Relaxed structures from a DFT study of HCHO adsorbed on α-cristobalite SiO2(101) with 4.9 single silanols per nm²

They can include metastable forms and reference structures, such as a clean host or a free molecule. Learned potentials proposed many of the starting structures, and made any amorphous part.

A slab (CH18O65Si32), relaxed in r2SCAN+rVV10 with the first 40 atoms held:
116
Lattice="12.8567 0 0 -2.0524 12.6918 0 0 0 25" pbc="T T F"
H 7.08 2.814 5
H 3.353 5.987 5
H -0.375 9.16 5
H 8.755 12.333 5
H 1.73 0.184 5.474
H 10.859 3.357 5.474
H 7.132 6.53 5.474
H 3.405 9.703 5.474
O 5.86 1.102 6.332
O 2.133 4.275 6.332
O 11.262 7.448 6.332
O 7.535 10.621 6.332
Si 6.589 2.542 6.355
Si 2.862 5.715 6.355
Si -0.866 8.888 6.355
Si 8.264 12.061 6.355
Si 2.254 0.294 6.843
O 9.267 0.518 6.773
Si 11.383 3.467 6.843
O 5.539 3.691 6.773
Si 7.656 6.64 6.843
O 1.812 6.864 6.773
Si 3.929 9.813 6.843
O 10.941 10.037 6.773
O 0 2.816 6.898
O 9.129 5.989 6.898
O 5.402 9.162 6.898
O 1.675 12.335 6.898
Si 5.232 0.017 7.345
O 2.383 1.84 7.29
Si 1.505 3.19 7.345
O 11.512 5.013 7.29
Si 10.634 6.363 7.345
O 7.785 8.186 7.29
Si 6.907 9.536 7.345
O 4.058 11.358 7.29
O 7.806 2.577 7.414
O 4.078 5.75 7.414
O 0.351 8.923 7.414
O 9.48 12.096 7.414
Si 9.109 1.721 7.848
O 10.408 2.679 7.862
Si 5.377 4.89 7.852
O 6.678 5.848 7.864
Si 1.65 8.066 7.853
O 2.954 9.018 7.866
Si 10.775 11.238 7.851
O -0.774 12.187 7.865
O 5.272 0.628 8.838
O 1.541 3.833 8.822
O 10.674 7.012 8.819
O 6.894 10.171 8.831
O 8.94 1.151 9.345
O 5.186 4.298 9.343
O 10.529 10.671 9.343
O 1.454 7.5 9.356
O 0.136 2.124 10.228
O 9.196 5.347 10.201
Si 4.616 0.373 10.289
Si 0.889 3.557 10.266
Si 9.997 6.753 10.254
O 5.478 8.53 10.309
Si 6.264 9.95 10.3
O 1.755 11.661 10.253
O 3.598 1.59 10.607
O -0.149 4.745 10.61
O 8.984 7.958 10.596
O 5.264 11.155 10.683
Si 9.431 1.384 10.871
Si 5.674 4.503 10.874
Si 1.923 7.683 10.894
Si 11.056 10.839 10.864
O -0.33 10.195 10.988
O 10.897 0.76 11.12
O 7.154 3.905 11.107
O 3.396 7.069 11.134
O 9.563 2.954 11.233
O 5.78 6.073 11.234
Si 8.694 4.307 11.344
O 2.03 9.236 11.33
O -1.655 12.395 11.278
O 5.752 0.384 11.438
Si 12.449 1.1 11.371
O 2.054 3.589 11.389
O 11.154 6.74 11.386
Si 4.943 7.442 11.383
O 7.458 9.956 11.388
Si 1.183 10.618 11.356
Si 3.368 2.714 11.749
Si -0.387 5.872 11.748
O 8.365 0.648 11.819
O 4.638 3.715 11.836
O 0.883 6.875 11.841
Si 8.757 9.071 11.752
O 10.041 10.049 11.847
Si 5.076 12.302 11.826
O -0.179 1.803 12.826
O 8.901 5.011 12.804
O 1.306 11.326 12.81
O 5.106 8.034 12.896
H 0.724 1.753 13.17
O 3.017 1.993 13.167
H 9.795 4.953 13.167
O -0.722 5.152 13.17
H 6.005 8.259 13.176
O 8.4 8.33 13.158
H 3.385 1.113 13.312
H -0.409 4.247 13.285
H 8.688 7.416 13.258
O 5.043 11.718 13.323
H 1.803 10.814 13.476
H 4.328 11.169 13.663
H 2.623 8.014 14.076
O 3.046 9.961 14.417
C 3.255 8.776 14.561
H 4.062 8.415 15.213

A slab (CH18O65Si32), relaxed in r2SCAN+rVV10 with the first 40 atoms held:
116
Lattice="12.8567 0 0 -2.0524 12.6918 0 0 0 25" pbc="T T F"
H 7.08 2.814 5
H 3.353 5.987 5
H -0.375 9.16 5
H 8.755 12.333 5
H 1.73 0.184 5.474
H 10.859 3.357 5.474
H 7.132 6.53 5.474
H 3.405 9.703 5.474
O 5.86 1.102 6.332
O 2.133 4.275 6.332
O 11.262 7.448 6.332
O 7.535 10.621 6.332
Si 6.589 2.542 6.355
Si 2.862 5.715 6.355
Si -0.866 8.888 6.355
Si 8.264 12.061 6.355
Si 2.254 0.294 6.843
O 9.267 0.518 6.773
Si 11.383 3.467 6.843
O 5.539 3.691 6.773
Si 7.656 6.64 6.843
O 1.812 6.864 6.773
Si 3.929 9.813 6.843
O 10.941 10.037 6.773
O 0 2.816 6.898
O 9.129 5.989 6.898
O 5.402 9.162 6.898
O 1.675 12.335 6.898
Si 5.232 0.017 7.345
O 2.383 1.84 7.29
Si 1.505 3.19 7.345
O 11.512 5.013 7.29
Si 10.634 6.363 7.345
O 7.785 8.186 7.29
Si 6.907 9.536 7.345
O 4.058 11.358 7.29
O 7.806 2.577 7.414
O 4.078 5.75 7.414
O 0.351 8.923 7.414
O 9.48 12.096 7.414
Si 1.648 8.065 7.847
Si 9.105 1.718 7.854
O 10.408 2.674 7.864
Si 5.375 4.891 7.852
O 6.68 5.844 7.865
O 2.954 9.016 7.866
Si 10.782 11.24 7.853
O -0.773 12.195 7.862
O 5.263 0.66 8.823
O 1.549 3.839 8.818
O 10.641 6.982 8.839
O 6.937 10.159 8.832
O 5.153 4.32 9.347
O 1.421 7.488 9.338
O 8.914 1.145 9.352
O 10.61 10.68 9.358
O 0.084 2.158 10.196
Si 0.868 3.573 10.247
O 1.804 11.651 10.234
Si 4.613 0.391 10.269
O 9.191 5.35 10.303
Si 9.995 6.756 10.301
O 5.518 8.489 10.279
Si 6.295 9.911 10.287
O 3.574 1.578 10.617
O -0.156 4.774 10.58
O 5.27 11.117 10.614
O 9.012 7.985 10.654
Si 9.397 1.354 10.886
Si 5.647 4.504 10.878
Si 1.938 7.673 10.857
Si -1.754 10.896 10.887
O 3.403 7.021 11.033
O 10.877 0.751 11.111
O 7.111 3.863 11.064
O -0.282 10.28 11.123
O 9.502 2.918 11.269
O 5.767 6.06 11.292
O 2.077 9.227 11.266
O -1.638 12.464 11.268
O 5.775 0.421 11.393
Si 12.419 1.138 11.351
O 2.02 3.582 11.384
Si 8.634 4.278 11.391
O 11.173 6.734 11.415
Si 4.932 7.443 11.367
O 7.454 9.936 11.412
Si 1.269 10.622 11.375
Si 3.337 2.713 11.747
Si -0.359 5.876 11.749
O 8.364 0.552 11.838
O 4.6 3.719 11.837
O 0.91 6.885 11.835
Si 8.802 9.12 11.801
O 10.06 10.13 11.845
Si 5.042 12.246 11.754
O -0.232 1.873 12.796
O 5.086 8.15 12.819
O 1.501 11.304 12.836
O 8.697 4.9 12.885
H 0.661 1.818 13.164
O 2.976 2.019 13.176
H -0.519 4.167 13.178
O -0.552 5.132 13.181
H 9.54 5.211 13.229
H 2.404 11.255 13.181
O 4.689 11.532 13.175
O 8.669 8.478 13.278
H 3.362 1.157 13.365
H 5.122 10.692 13.362
H 2.802 5.577 13.45
H 4.451 7.839 13.502
H 7.862 7.993 13.472
C 2.453 6.316 14.194
O 3.083 7.318 14.444
H 1.5 6.098 14.7

A slab (CH18O65Si32), relaxed in r2SCAN+rVV10 with the first 40 atoms held:
116
Lattice="12.8567 0 0 -2.0524 12.6918 0 0 0 25" pbc="T T F"
H 7.08 2.814 5
H 3.353 5.987 5
H -0.375 9.16 5
H 8.755 12.333 5
H 1.73 0.184 5.474
H 10.859 3.357 5.474
H 7.132 6.53 5.474
H 3.405 9.703 5.474
O 5.86 1.102 6.332
O 2.133 4.275 6.332
O 11.262 7.448 6.332
O 7.535 10.621 6.332
Si 6.589 2.542 6.355
Si 2.862 5.715 6.355
Si -0.866 8.888 6.355
Si 8.264 12.061 6.355
Si 2.254 0.294 6.843
O 9.267 0.518 6.773
Si 11.383 3.467 6.843
O 5.539 3.691 6.773
Si 7.656 6.64 6.843
O 1.812 6.864 6.773
Si 3.929 9.813 6.843
O 10.941 10.037 6.773
O 0 2.816 6.898
O 9.129 5.989 6.898
O 5.402 9.162 6.898
O 1.675 12.335 6.898
Si 5.232 0.017 7.345
O 2.383 1.84 7.29
Si 1.505 3.19 7.345
O 11.512 5.013 7.29
Si 10.634 6.363 7.345
O 7.785 8.186 7.29
Si 6.907 9.536 7.345
O 4.058 11.358 7.29
O 7.806 2.577 7.414
O 4.078 5.75 7.414
O 0.351 8.923 7.414
O 9.48 12.096 7.414
Si 9.103 1.719 7.847
O 10.409 2.67 7.867
Si 5.38 4.894 7.853
O 6.681 5.849 7.862
Si 1.65 8.065 7.854
O 2.953 9.02 7.863
Si 10.777 11.237 7.852
O -0.774 12.19 7.865
O 5.24 0.635 8.839
O 1.537 3.813 8.831
O 10.665 7.006 8.823
O 6.951 10.184 8.818
O 8.873 1.143 9.339
O 10.555 10.667 9.348
O 5.207 4.333 9.357
O 1.459 7.491 9.352
O 9.261 5.301 10.233
O 5.488 8.501 10.196
Si 6.271 9.916 10.248
Si 4.595 0.408 10.301
O 0.12 2.139 10.275
Si 0.895 3.561 10.287
Si 10.016 6.733 10.269
O 1.742 11.691 10.302
O -0.132 4.766 10.614
O 8.976 7.92 10.619
O 5.247 11.116 10.581
O 3.609 1.634 10.655
Si 9.393 1.325 10.857
Si 5.701 4.548 10.887
Si 1.942 7.697 10.886
Si 11.049 10.849 10.879
O 10.858 0.674 11.028
O 7.173 3.932 11.121
O 3.422 7.095 11.108
O -0.342 10.209 11.065
O 9.531 2.878 11.27
O 5.816 6.115 11.27
Si 4.964 7.481 11.35
O 2.047 9.261 11.273
O -1.689 12.404 11.296
O 5.773 0.388 11.414
Si 12.387 1.097 11.365
O 2.053 3.586 11.412
Si 8.724 4.274 11.375
O 11.179 6.762 11.392
O 7.424 9.925 11.384
Si 1.182 10.622 11.391
Si 8.74 9.055 11.747
Si 5.045 12.219 11.75
O 8.368 0.534 11.836
Si 3.401 2.77 11.802
O 4.658 3.781 11.844
Si -0.36 5.895 11.754
O 0.91 6.892 11.837
O 10.003 10.061 11.837
O 12.537 1.809 12.814
O 8.954 4.959 12.835
O 5.167 8.218 12.795
O 1.246 11.248 12.883
H 9.856 4.909 13.181
O -0.712 5.18 13.174
H 6.059 8.161 13.166
O 8.381 8.362 13.177
H 4.882 10.51 13.178
O 4.847 11.475 13.182
H 2.092 11.55 13.228
O 3.271 2.129 13.279
H -0.285 4.335 13.356
H 8.759 7.495 13.36
H 8.235 11.929 13.442
H 11.9 1.502 13.498
H 2.474 1.627 13.47
C 7.87 12.662 14.184
O 10.536 0.981 14.437
H 6.919 12.429 14.688

A slab (CH18O65Si32), relaxed in r2SCAN+rVV10 with the first 40 atoms held:
116
Lattice="12.8567 0 0 -2.0524 12.6918 0 0 0 25" pbc="T T F"
H 7.08 2.814 5
H 3.353 5.987 5
H -0.375 9.16 5
H 8.755 12.333 5
H 1.73 0.184 5.474
H 10.859 3.357 5.474
H 7.132 6.53 5.474
H 3.405 9.703 5.474
O 5.86 1.102 6.332
O 2.133 4.275 6.332
O 11.262 7.448 6.332
O 7.535 10.621 6.332
Si 6.589 2.542 6.355
Si 2.862 5.715 6.355
Si -0.866 8.888 6.355
Si 8.264 12.061 6.355
Si 2.254 0.294 6.843
O 9.267 0.518 6.773
Si 11.383 3.467 6.843
O 5.539 3.691 6.773
Si 7.656 6.64 6.843
O 1.812 6.864 6.773
Si 3.929 9.813 6.843
O 10.941 10.037 6.773
O 0 2.816 6.898
O 9.129 5.989 6.898
O 5.402 9.162 6.898
O 1.675 12.335 6.898
Si 5.232 0.017 7.345
O 2.383 1.84 7.29
Si 1.505 3.19 7.345
O 11.512 5.013 7.29
Si 10.634 6.363 7.345
O 7.785 8.186 7.29
Si 6.907 9.536 7.345
O 4.058 11.358 7.29
O 7.806 2.577 7.414
O 4.078 5.75 7.414
O 0.351 8.923 7.414
O 9.48 12.096 7.414
Si 1.643 8.063 7.849
Si 9.107 1.721 7.854
O 10.409 2.675 7.863
Si 5.377 4.892 7.855
O 6.679 5.848 7.863
O 2.954 9.012 7.866
Si 10.783 11.239 7.851
O -0.774 12.196 7.863
O 5.261 0.665 8.819
O 1.54 3.842 8.818
O 10.677 7.015 8.816
O 6.898 10.12 8.857
O 1.372 7.485 9.329
O 8.934 1.163 9.361
O 5.193 4.317 9.354
O 10.614 10.67 9.354
O 0.096 2.162 10.214
O 9.193 5.362 10.207
Si 10.003 6.763 10.25
O 1.828 11.645 10.24
Si 4.611 0.398 10.265
Si 0.873 3.582 10.256
Si 6.289 9.931 10.343
O 5.475 8.54 10.442
O 3.557 1.575 10.605
O -0.159 4.773 10.598
O 8.998 7.982 10.582
O 5.322 11.178 10.684
Si 1.92 7.643 10.842
Si 9.422 1.396 10.89
Si 5.662 4.519 10.894
O 3.377 6.966 10.925
Si -1.735 10.888 10.878
O 10.889 0.774 11.142
O 7.146 3.926 11.128
O -0.265 10.277 11.118
O 2.086 9.2 11.243
O 9.545 2.966 11.255
O 5.756 6.075 11.302
O -1.636 12.453 11.258
O 5.776 0.461 11.381
Si 12.441 1.138 11.367
O 2.032 3.592 11.384
Si 8.685 4.329 11.355
O 11.154 6.764 11.384
Si 4.848 7.411 11.429
O 7.49 9.945 11.437
Si 1.294 10.601 11.369
Si 3.344 2.715 11.74
Si -0.388 5.894 11.746
Si 8.829 9.092 11.746
O 4.628 3.692 11.828
O 0.888 6.88 11.834
O 10.077 10.11 11.836
Si 5.053 12.332 11.795
O 8.373 0.643 11.86
O -0.178 1.833 12.824
O 8.905 5.052 12.807
O 1.529 11.269 12.836
O 4.716 7.895 12.953
H 0.734 1.802 13.148
H 9.812 5.019 13.144
O 2.977 2.005 13.162
O -0.752 5.166 13.158
H 8.661 7.367 13.155
O 8.679 8.333 13.185
H 2.433 11.229 13.178
O 4.687 11.709 13.243
H 3.382 1.151 13.347
H -0.403 4.279 13.298
H 5.278 8.539 13.412
H 5.33 11.137 13.691
O 6.214 9.702 14.377
C 7.189 9.283 14.963
H 8.022 9.947 15.239
H 7.255 8.234 15.283

A slab (CH18O65Si32), relaxed in r2SCAN+rVV10 with the first 40 atoms held:
116
Lattice="12.8567 0 0 -2.0524 12.6918 0 0 0 25" pbc="T T F"
H 7.08 2.814 5
H 3.353 5.987 5
H -0.375 9.16 5
H 8.755 12.333 5
H 1.73 0.184 5.474
H 10.859 3.357 5.474
H 7.132 6.53 5.474
H 3.405 9.703 5.474
O 5.86 1.102 6.332
O 2.133 4.275 6.332
O 11.262 7.448 6.332
O 7.535 10.621 6.332
Si 6.589 2.542 6.355
Si 2.862 5.715 6.355
Si -0.866 8.888 6.355
Si 8.264 12.061 6.355
Si 2.254 0.294 6.843
O 9.267 0.518 6.773
Si 11.383 3.467 6.843
O 5.539 3.691 6.773
Si 7.656 6.64 6.843
O 1.812 6.864 6.773
Si 3.929 9.813 6.843
O 10.941 10.037 6.773
O 0 2.816 6.898
O 9.129 5.989 6.898
O 5.402 9.162 6.898
O 1.675 12.335 6.898
Si 5.232 0.017 7.345
O 2.383 1.84 7.29
Si 1.505 3.19 7.345
O 11.512 5.013 7.29
Si 10.634 6.363 7.345
O 7.785 8.186 7.29
Si 6.907 9.536 7.345
O 4.058 11.358 7.29
O 7.806 2.577 7.414
O 4.078 5.75 7.414
O 0.351 8.923 7.414
O 9.48 12.096 7.414
Si 9.097 1.717 7.845
O 10.409 2.663 7.868
Si 5.381 4.893 7.851
O 6.681 5.85 7.863
Si 1.651 8.065 7.856
O 2.953 9.02 7.863
Si 10.78 11.24 7.859
O -0.773 12.194 7.863
O 5.264 0.658 8.823
O 1.513 3.796 8.841
O 10.672 7.003 8.824
O 6.945 10.18 8.821
O 8.806 1.132 9.319
O 5.216 4.32 9.354
O 1.468 7.498 9.359
O 10.598 10.704 9.375
O 9.295 5.279 10.233
O 5.507 8.481 10.207
O 1.782 11.666 10.238
Si 4.62 0.39 10.271
Si 0.897 3.565 10.313
Si 10.033 6.72 10.274
Si 6.282 9.902 10.258
O 0.14 2.136 10.362
O 3.6 1.589 10.631
O 8.982 7.898 10.62
O 5.248 11.089 10.609
O -0.118 4.767 10.661
O 10.852 0.631 10.849
Si 9.379 1.285 10.82
Si 5.729 4.526 10.878
Si 1.956 7.692 10.894
Si 11.066 10.866 10.92
O 7.202 3.919 11.113
O 3.436 7.089 11.116
O -0.304 10.281 11.137
O 9.545 2.836 11.236
O 5.821 6.087 11.272
O 2.064 9.256 11.289
O 5.787 0.409 11.389
Si 12.311 1.071 11.375
O 2.105 3.617 11.393
Si 8.761 4.24 11.365
O 11.192 6.763 11.398
Si 4.982 7.462 11.36
O 7.444 9.91 11.383
Si 1.244 10.641 11.382
O -1.71 12.412 11.402
Si 3.42 2.747 11.743
O 8.385 0.496 11.828
O 4.696 3.726 11.83
Si -0.352 5.901 11.802
Si 8.755 9.037 11.751
O 10.034 10.022 11.838
Si 5.04 12.217 11.753
O 0.925 6.898 11.851
O 12.115 1.732 12.835
O 9.004 4.902 12.832
O 5.202 8.172 12.813
O 1.462 11.352 12.836
O 3.133 2.073 13.204
H 9.916 4.873 13.16
O -0.708 5.232 13.228
H 6.101 8.113 13.167
O 8.389 8.338 13.176
H 2.362 11.3 13.189
O 4.685 11.502 13.172
H 3.34 1.137 13.31
H 5.019 10.608 13.31
H 8.799 7.49 13.375
H -0.182 4.478 13.569
H 1.574 2.835 13.882
C -0.026 1.771 14.046
H 0.668 0.927 14.104
O 0.663 2.983 14.188
H 12.095 1.716 14.847
